Relaxed structures from a DFT study of B on Ge's site at the 30° Shockley partial in Ge (Fd-3m)

They can include metastable forms and reference structures, such as a clean host or a free molecule. Learned potentials proposed many of the starting structures, and made any amorphous part.

The defect in the perfect supercell (BGe575, charge +1), relaxed in r2SCAN:
576
Lattice="20.8635 -19.6703 0 20.8635 19.6703 0 0 0 16.0607" pbc="T T T"
Ge 20.864 -17.212 0
Ge 23.181 -16.391 0
Ge 16.229 -13.938 0
Ge 23.187 -13.93 0
Ge 18.546 -13.117 0.001
Ge 25.504 -13.109 0
Ge 11.592 -10.657 0.001
Ge 18.549 -10.655 0.001
Ge 25.512 -10.649 -0.001
Ge 13.909 -9.838 0.002
Ge 20.867 -9.835 0.002
Ge 13.91 -7.376 0.001
Ge 20.872 -7.374 0.001
Ge 9.269 -6.559 0.002
Ge 16.229 -6.557 0.002
Ge 23.191 -6.558 0.001
Ge 9.271 -4.097 0
Ge 16.228 -4.095 0.001
Ge 23.188 -4.097 0.001
Ge 30.155 -4.11 0.002
Ge 4.631 -3.28 0.001
Ge 11.588 -3.278 0.002
Ge 18.546 -3.276 0.002
Ge 25.507 -3.282 0.001
Ge 4.635 -0.818 0
Ge 11.589 -0.816 0
Ge 18.545 -0.814 0.001
Ge 25.504 -0.822 0.001
Ge 6.952 0.002 0.001
Ge 13.907 0.003 0.002
Ge 20.864 0.002 0.002
Ge 27.823 -0.008 0
Ge 34.774 2.446 -0.002
Ge 6.955 2.463 0
Ge 13.907 2.465 0
Ge 20.862 2.463 0
Ge 27.821 2.454 0
Ge 9.271 3.284 0
Ge 16.223 3.287 0.002
Ge 23.181 3.278 0.002
Ge 30.14 3.267 0.001
Ge 37.089 3.269 0
Ge 9.276 5.747 -0.001
Ge 23.179 5.739 0
Ge 30.138 5.73 0.001
Ge 16.22 5.75 -0.001
Ge 11.589 6.569 0
Ge 18.538 6.564 0
Ge 25.498 6.554 0.002
Ge 32.455 6.551 0.002
Ge 25.496 9.016 0
Ge 20.853 9.837 0
Ge 27.815 9.831 0.002
Ge 27.814 12.293 0
Ge 23.171 13.113 0.002
Ge 23.177 15.573 -0.001
Ge 18.534 16.387 -0.001
Ge 20.858 19.668 -0.001
Ge 33.625 -6.568 1.928
Ge 19.704 -16.394 2.008
Ge 19.708 -13.933 2.008
Ge 26.662 -13.929 2.008
Ge 15.069 -13.119 2.009
Ge 22.026 -13.113 2.008
Ge 15.071 -10.657 2.008
Ge 22.03 -10.652 2.008
Ge 28.986 -10.647 2.006
Ge 17.388 -9.837 2.009
Ge 24.349 -9.834 2.007
Ge 31.301 -9.825 1.999
Ge 10.43 -7.377 2.009
Ge 17.391 -7.375 2.008
Ge 24.367 -7.373 2.001
Ge 31.304 -7.362 1.998
Ge 12.749 -6.558 2.01
Ge 19.709 -6.556 2.01
Ge 26.693 -6.56 1.992
Ge 5.792 -4.098 2.007
Ge 12.75 -4.096 2.008
Ge 19.707 -4.094 2.009
Ge 26.67 -4.1 2.006
Ge 33.605 -4.109 1.997
Ge 8.11 -3.279 2.009
Ge 15.067 -3.277 2.01
Ge 22.026 -3.279 2.01
Ge 28.987 -3.287 2.003
Ge 35.924 -3.291 1.998
Ge 1.155 -0.821 2.006
Ge 8.112 -0.817 2.007
Ge 15.067 -0.815 2.008
Ge 22.025 -0.817 2.009
Ge 28.984 -0.828 2.006
Ge 35.931 -0.83 2.005
Ge 3.472 -0.001 2.008
Ge 10.429 0.003 2.008
Ge 17.384 0.005 2.01
Ge 24.343 -0.002 2.01
Ge 31.309 -0.033 1.992
Ge 38.246 -0.006 2.007
Ge 31.303 2.435 2.001
Ge 3.477 2.46 2.007
Ge 10.431 2.466 2.007
Ge 17.383 2.468 2.008
Ge 24.341 2.459 2.008
Ge 38.25 2.455 2.007
Ge 5.794 3.28 2.008
Ge 12.747 3.286 2.008
Ge 19.701 3.283 2.009
Ge 26.66 3.274 2.009
Ge 33.615 3.267 2.007
Ge 12.747 5.749 2.004
Ge 19.699 5.744 2.007
Ge 26.658 5.735 2.008
Ge 33.615 5.73 2.007
Ge 28.977 6.55 2.009
Ge 8.114 6.562 2.008
Ge 15.054 6.592 1.995
Ge 22.018 6.559 2.009
Ge 22.015 9.019 2.006
Ge 28.976 9.012 2.008
Ge 15.044 9.063 1.976
Ge 17.371 9.845 2.003
Ge 24.334 9.834 2.009
Ge 31.294 9.831 2.01
Ge 17.334 12.303 1.975
Ge 24.333 12.295 2.007
Ge 19.665 13.112 1.994
Ge 26.652 13.111 2.01
Ge 19.695 15.572 2.004
Ge 22.014 16.389 2.007
Ge 20.864 -17.212 4.015
Ge 23.18 -16.392 4.016
Ge 16.23 -13.935 4.016
Ge 23.184 -13.931 4.016
Ge 18.547 -13.115 4.016
Ge 25.501 -13.112 4.016
Ge 11.592 -10.658 4.016
Ge 18.55 -10.653 4.016
Ge 25.506 -10.652 4.016
Ge 13.91 -9.838 4.017
Ge 20.869 -9.835 4.016
Ge 27.823 -9.835 4.015
Ge 13.912 -7.376 4.016
Ge 20.876 -7.374 4.013
Ge 27.829 -7.374 4.015
Ge 9.268 -6.559 4.018
Ge 16.23 -6.557 4.018
Ge 23.197 -6.558 4.012
Ge 30.145 -6.56 4.012
Ge 9.271 -4.097 4.015
Ge 16.229 -4.095 4.016
Ge 23.188 -4.097 4.015
Ge 30.141 -4.1 4.015
Ge 37.083 -4.098 4.01
Ge 4.63 -3.281 4.016
Ge 11.588 -3.278 4.017
Ge 18.546 -3.275 4.018
Ge 25.507 -3.283 4.015
Ge 32.46 -3.289 4.012
Ge 4.633 -0.82 4.015
Ge 11.589 -0.815 4.015
Ge 18.545 -0.813 4.017
Ge 25.505 -0.822 4.015
Ge 32.458 -0.829 4.014
Ge 39.407 -0.821 4.014
Ge 6.95 0 4.016
Ge 13.906 0.005 4.016
Ge 20.864 0.002 4.018
Ge 27.824 -0.007 4.015
Ge 34.774 -0.008 4.014
Ge 6.953 2.461 4.015
Ge 13.906 2.467 4.015
Ge 20.861 2.464 4.016
Ge 27.822 2.454 4.015
Ge 34.775 2.453 4.015
Ge 9.27 3.281 4.016
Ge 16.22 3.296 4.012
Ge 23.181 3.278 4.018
Ge 30.142 3.262 4.011
Ge 37.091 3.274 4.016
Ge 9.273 5.742 4.015
Ge 23.178 5.74 4.016
Ge 30.14 5.726 4.013
Ge 16.214 5.762 4.005
Ge 32.456 6.55 4.016
Ge 11.588 6.564 4.015
Ge 18.537 6.565 4.014
Ge 25.497 6.554 4.017
Ge 11.588 9.025 4.011
Ge 18.532 9.026 4.01
Ge 25.495 9.016 4.016
Ge 13.904 9.846 4.01
Ge 20.851 9.838 4.014
Ge 27.815 9.83 4.018
Ge 13.896 12.305 3.98
Ge 20.837 12.299 4.004
Ge 27.812 12.292 4.017
Ge 16.214 13.112 4.01
Ge 23.161 13.112 4.011
Ge 23.175 15.573 4.014
Ge 18.537 16.389 4.014
Ge 20.86 19.668 4.016
Ge 19.704 -16.393 6.024
Ge 19.707 -13.933 6.024
Ge 26.66 -13.931 6.024
Ge 15.07 -13.117 6.025
Ge 22.024 -13.113 6.025
Ge 15.072 -10.655 6.024
Ge 22.028 -10.653 6.024
Ge 28.98 -10.65 6.024
Ge 17.39 -9.836 6.025
Ge 24.346 -9.835 6.025
Ge 10.431 -7.378 6.023
Ge 17.395 -7.374 6.024
Ge 24.35 -7.374 6.024
Ge 31.299 -7.372 6.024
Ge 12.749 -6.558 6.024
Ge 19.716 -6.556 6.025
Ge 26.667 -6.559 6.025
Ge 33.616 -6.561 6.025
Ge 5.79 -4.098 6.022
Ge 12.75 -4.096 6.023
Ge 19.709 -4.095 6.024
Ge 26.665 -4.099 6.024
Ge 33.613 -4.101 6.023
Ge 8.109 -3.28 6.024
Ge 15.067 -3.276 6.024
Ge 22.027 -3.279 6.025
Ge 28.983 -3.284 6.025
Ge 35.93 -3.284 6.024
Ge 1.156 -0.82 6.023
Ge 8.111 -0.818 6.023
Ge 15.067 -0.814 6.023
Ge 22.026 -0.818 6.024
Ge 28.982 -0.824 6.024
Ge 35.931 -0.823 6.023
Ge 3.473 -0.001 6.024
Ge 10.428 0.002 6.024
Ge 17.382 0.012 6.024
Ge 24.345 -0.003 6.025
Ge 31.3 -0.01 6.025
Ge 38.248 -0.004 6.024
Ge 3.477 2.46 6.023
Ge 10.43 2.463 6.023
Ge 17.379 2.477 6.023
Ge 24.343 2.458 6.023
Ge 31.299 2.451 6.024
Ge 38.251 2.457 6.023
Ge 5.793 3.279 6.024
Ge 12.746 3.284 6.024
Ge 19.7 3.285 6.024
Ge 26.662 3.273 6.025
Ge 33.616 3.271 6.024
Ge 12.746 5.747 6.023
Ge 19.695 5.746 6.023
Ge 26.659 5.734 6.023
Ge 33.617 5.733 6.024
Ge 28.98 6.545 6.025
Ge 8.113 6.559 6.024
Ge 15.061 6.569 6.024
Ge 22.015 6.56 6.024
Ge 15.058 9.031 6.023
Ge 22.012 9.022 6.022
Ge 28.977 9.008 6.023
Ge 10.434 9.837 6.025
Ge 17.377 9.84 6.024
Ge 24.332 9.835 6.024
Ge 31.294 9.83 6.024
Ge 17.371 12.3 6.023
Ge 24.322 12.295 6.022
Ge 19.689 13.113 6.023
Ge 26.645 13.11 6.024
Ge 19.697 15.573 6.022
Ge 22.015 16.39 6.023
Ge 20.864 -17.212 8.031
Ge 23.18 -16.392 8.032
Ge 16.23 -13.935 8.032
Ge 23.184 -13.931 8.031
Ge 18.547 -13.115 8.033
Ge 25.501 -13.112 8.033
Ge 11.592 -10.658 8.031
Ge 18.55 -10.653 8.032
Ge 25.506 -10.652 8.033
Ge 13.91 -9.838 8.032
Ge 20.869 -9.834 8.034
Ge 27.823 -9.834 8.035
Ge 13.912 -7.376 8.03
Ge 20.876 -7.374 8.035
Ge 27.829 -7.374 8.034
Ge 9.268 -6.559 8.031
Ge 16.23 -6.557 8.032
Ge 23.198 -6.558 8.039
Ge 30.145 -6.56 8.037
Ge 9.271 -4.097 8.03
Ge 16.229 -4.095 8.031
Ge 23.188 -4.097 8.033
Ge 30.141 -4.1 8.033
Ge 37.083 -4.098 8.036
Ge 4.63 -3.281 8.031
Ge 11.588 -3.278 8.032
Ge 18.546 -3.275 8.032
Ge 25.507 -3.283 8.035
Ge 32.46 -3.289 8.037
Ge 4.633 -0.82 8.031
Ge 11.589 -0.815 8.031
Ge 18.545 -0.812 8.029
Ge 25.506 -0.822 8.033
Ge 32.458 -0.829 8.033
Ge 39.407 -0.821 8.031
Ge 6.95 0 8.032
Ge 13.906 0.005 8.032
Ge 20.864 0.002 8.032
Ge 27.824 -0.007 8.035
Ge 34.774 -0.008 8.034
Ge 6.953 2.461 8.031
Ge 13.906 2.467 8.031
Ge 20.862 2.464 8.03
Ge 27.821 2.454 8.032
Ge 34.775 2.453 8.032
Ge 9.27 3.281 8.032
Ge 16.22 3.296 8.036
Ge 23.181 3.279 8.032
Ge 30.143 3.262 8.038
Ge 37.091 3.274 8.033
Ge 9.272 5.742 8.032
Ge 23.178 5.74 8.03
Ge 30.14 5.726 8.034
Ge 16.214 5.762 8.04
Ge 32.456 6.55 8.033
Ge 11.588 6.564 8.033
Ge 18.537 6.565 8.034
Ge 25.497 6.554 8.031
Ge 11.588 9.025 8.037
Ge 18.532 9.026 8.035
Ge 25.495 9.016 8.03
Ge 13.904 9.846 8.038
Ge 20.851 9.838 8.034
Ge 27.815 9.83 8.031
Ge 20.837 12.299 8.04
Ge 27.812 12.292 8.028
Ge 16.214 13.112 8.038
Ge 23.161 13.112 8.036
Ge 23.175 15.573 8.031
Ge 18.537 16.389 8.033
Ge 20.86 19.668 8.032
Ge 13.896 12.305 8.067
Ge 19.704 -16.394 10.04
Ge 19.708 -13.933 10.04
Ge 26.662 -13.929 10.04
Ge 15.069 -13.119 10.041
Ge 22.026 -13.113 10.041
Ge 15.071 -10.657 10.039
Ge 22.03 -10.652 10.04
Ge 28.986 -10.647 10.042
Ge 17.388 -9.837 10.04
Ge 24.349 -9.833 10.043
Ge 10.43 -7.377 10.037
Ge 17.391 -7.375 10.039
Ge 24.367 -7.373 10.048
Ge 31.304 -7.362 10.05
Ge 12.749 -6.558 10.039
Ge 19.709 -6.556 10.041
Ge 5.792 -4.098 10.037
Ge 12.75 -4.096 10.038
Ge 19.707 -4.094 10.039
Ge 26.67 -4.1 10.042
Ge 33.605 -4.109 10.049
Ge 8.11 -3.279 10.039
Ge 15.067 -3.277 10.039
Ge 22.026 -3.279 10.041
Ge 28.987 -3.287 10.046
Ge 35.924 -3.291 10.049
Ge 1.155 -0.82 10.039
Ge 8.112 -0.817 10.038
Ge 15.067 -0.815 10.038
Ge 22.025 -0.817 10.039
Ge 28.984 -0.828 10.041
Ge 35.931 -0.83 10.041
Ge 3.472 -0.001 10.04
Ge 10.429 0.003 10.04
Ge 17.384 0.005 10.039
Ge 24.343 -0.002 10.041
Ge 38.246 -0.006 10.041
Ge 31.303 2.434 10.047
Ge 3.477 2.46 10.039
Ge 10.431 2.466 10.039
Ge 17.383 2.468 10.038
Ge 24.341 2.459 10.038
Ge 38.251 2.455 10.039
Ge 5.794 3.28 10.04
Ge 12.747 3.286 10.04
Ge 19.701 3.283 10.039
Ge 26.66 3.274 10.04
Ge 33.615 3.267 10.042
Ge 12.747 5.749 10.042
Ge 19.699 5.744 10.039
Ge 26.658 5.735 10.038
Ge 33.615 5.73 10.04
Ge 8.114 6.562 10.041
Ge 22.018 6.559 10.039
Ge 28.977 6.55 10.04
Ge 22.015 9.02 10.039
Ge 28.976 9.012 10.038
Ge 17.371 9.845 10.044
Ge 24.334 9.834 10.039
Ge 31.294 9.831 10.039
Ge 24.333 12.295 10.037
Ge 26.652 13.111 10.038
Ge 19.695 15.572 10.041
Ge 22.014 16.389 10.039
Ge 31.301 -9.825 10.05
Ge 26.693 -6.56 10.059
Ge 33.625 -6.567 10.121
Ge 31.309 -0.034 10.058
Ge 15.054 6.592 10.053
Ge 15.044 9.063 10.069
Ge 17.335 12.304 10.07
Ge 19.665 13.113 10.053
Ge 20.864 -17.212 12.047
Ge 23.181 -16.391 12.048
Ge 16.229 -13.938 12.047
Ge 23.187 -13.93 12.047
Ge 18.546 -13.117 12.048
Ge 25.504 -13.109 12.049
Ge 11.592 -10.657 12.046
Ge 18.549 -10.655 12.047
Ge 25.512 -10.649 12.049
Ge 13.909 -9.838 12.047
Ge 20.867 -9.835 12.048
Ge 13.91 -7.376 12.046
Ge 20.872 -7.374 12.047
Ge 9.269 -6.559 12.047
Ge 16.229 -6.557 12.047
Ge 23.192 -6.558 12.049
Ge 9.271 -4.097 12.045
Ge 16.228 -4.095 12.046
Ge 23.188 -4.097 12.047
Ge 30.155 -4.11 12.045
Ge 4.632 -3.279 12.046
Ge 11.588 -3.278 12.047
Ge 18.546 -3.276 12.048
Ge 25.507 -3.282 12.05
Ge 4.635 -0.818 12.046
Ge 11.589 -0.816 12.046
Ge 18.545 -0.814 12.046
Ge 25.504 -0.821 12.047
Ge 39.405 -0.825 12.047
Ge 6.951 0.002 12.047
Ge 13.907 0.003 12.047
Ge 20.864 0.002 12.047
Ge 27.823 -0.008 12.05
Ge 34.773 2.446 12.048
Ge 6.955 2.463 12.046
Ge 13.907 2.465 12.046
Ge 20.862 2.463 12.046
Ge 27.821 2.454 12.047
Ge 9.271 3.285 12.048
Ge 16.223 3.287 12.046
Ge 23.181 3.278 12.047
Ge 30.14 3.267 12.049
Ge 37.089 3.269 12.049
Ge 9.276 5.747 12.048
Ge 23.179 5.739 12.046
Ge 30.138 5.73 12.046
Ge 16.22 5.75 12.047
Ge 11.589 6.569 12.049
Ge 18.538 6.564 12.047
Ge 25.498 6.554 12.047
Ge 32.455 6.551 12.047
Ge 18.534 9.026 12.049
Ge 25.496 9.016 12.045
Ge 20.853 9.837 12.047
Ge 27.815 9.831 12.047
Ge 20.851 12.298 12.046
Ge 27.814 12.293 12.045
Ge 23.171 13.113 12.046
Ge 23.177 15.573 12.045
Ge 18.534 16.387 12.048
Ge 20.858 19.668 12.048
Ge 27.83 -9.829 12.053
Ge 27.875 -7.37 12.068
Ge 30.211 -6.567 12.103
Ge 37.083 -4.108 12.059
Ge 32.488 -3.349 12.102
Ge 32.47 -0.874 12.067
Ge 34.77 -0.017 12.052
Ge 11.598 9.03 12.06
Ge 13.886 9.919 12.08
Ge 16.139 13.105 12.081
Ge 13.763 12.4 12.293
Ge 19.696 -16.404 14.055
Ge 19.703 -13.94 14.054
Ge 26.676 -13.914 14.054
Ge 15.069 -13.118 14.055
Ge 22.021 -13.117 14.055
Ge 15.07 -10.656 14.054
Ge 22.027 -10.655 14.054
Ge 29.019 -10.611 14.054
Ge 17.388 -9.837 14.055
Ge 24.345 -9.835 14.056
Ge 31.335 -9.753 14.055
Ge 10.431 -7.377 14.053
Ge 17.391 -7.375 14.054
Ge 24.355 -7.375 14.055
Ge 31.585 -7.273 14.054
Ge 12.749 -6.558 14.055
Ge 19.709 -6.556 14.056
Ge 26.676 -6.561 14.056
B 33.61 -6.559 14.056
Ge 33.615 -4.405 14.053
Ge 5.792 -4.098 14.053
Ge 12.749 -4.096 14.053
Ge 19.707 -4.095 14.054
Ge 26.672 -4.1 14.054
Ge 8.11 -3.279 14.054
Ge 15.067 -3.277 14.055
Ge 22.026 -3.279 14.056
Ge 28.993 -3.292 14.056
Ge 35.867 -3.348 14.054
Ge 35.908 -0.873 14.053
Ge 1.159 -0.817 14.053
Ge 8.112 -0.818 14.053
Ge 15.067 -0.815 14.053
Ge 22.025 -0.817 14.054
Ge 28.984 -0.831 14.054
Ge 3.477 0.004 14.054
Ge 10.429 0.002 14.054
Ge 17.384 0.005 14.055
Ge 24.343 -0.002 14.056
Ge 31.303 -0.019 14.055
Ge 38.226 -0.03 14.054
Ge 31.3 2.445 14.054
Ge 38.241 2.437 14.054
Ge 3.483 2.466 14.053
Ge 10.431 2.464 14.053
Ge 17.383 2.468 14.053
Ge 24.341 2.459 14.054
Ge 5.801 3.291 14.054
Ge 12.747 3.284 14.054
Ge 19.701 3.282 14.055
Ge 26.66 3.274 14.055
Ge 33.614 3.269 14.055
Ge 12.748 5.745 14.053
Ge 19.699 5.744 14.053
Ge 26.658 5.735 14.054
Ge 33.615 5.732 14.054
Ge 28.977 6.55 14.055
Ge 8.131 6.588 14.055
Ge 15.062 6.571 14.054
Ge 22.018 6.559 14.055
Ge 15.048 9.032 14.053
Ge 22.016 9.019 14.053
Ge 28.976 9.012 14.053
Ge 17.368 9.847 14.054
Ge 24.335 9.834 14.054
Ge 31.294 9.831 14.055
Ge 17.368 12.31 14.053
Ge 24.333 12.295 14.053
Ge 19.69 13.113 14.054
Ge 26.652 13.111 14.054
Ge 19.7 15.574 14.053
Ge 22.017 16.392 14.054
Ge 13.763 12.399 15.814
Ge 27.875 -7.37 16.041
Ge 30.211 -6.568 16.008
Ge 37.083 -4.108 16.047
Ge 32.488 -3.348 16.007
Ge 32.469 -0.874 16.041
Ge 11.598 9.03 16.048
Ge 13.886 9.919 16.029
Ge 16.139 13.105 16.027
Ge 27.83 -9.828 16.058
Ge 39.405 -0.825 16.059
Ge 34.77 -0.018 16.057
Ge 18.534 9.026 16.056
Ge 20.851 12.298 16.059
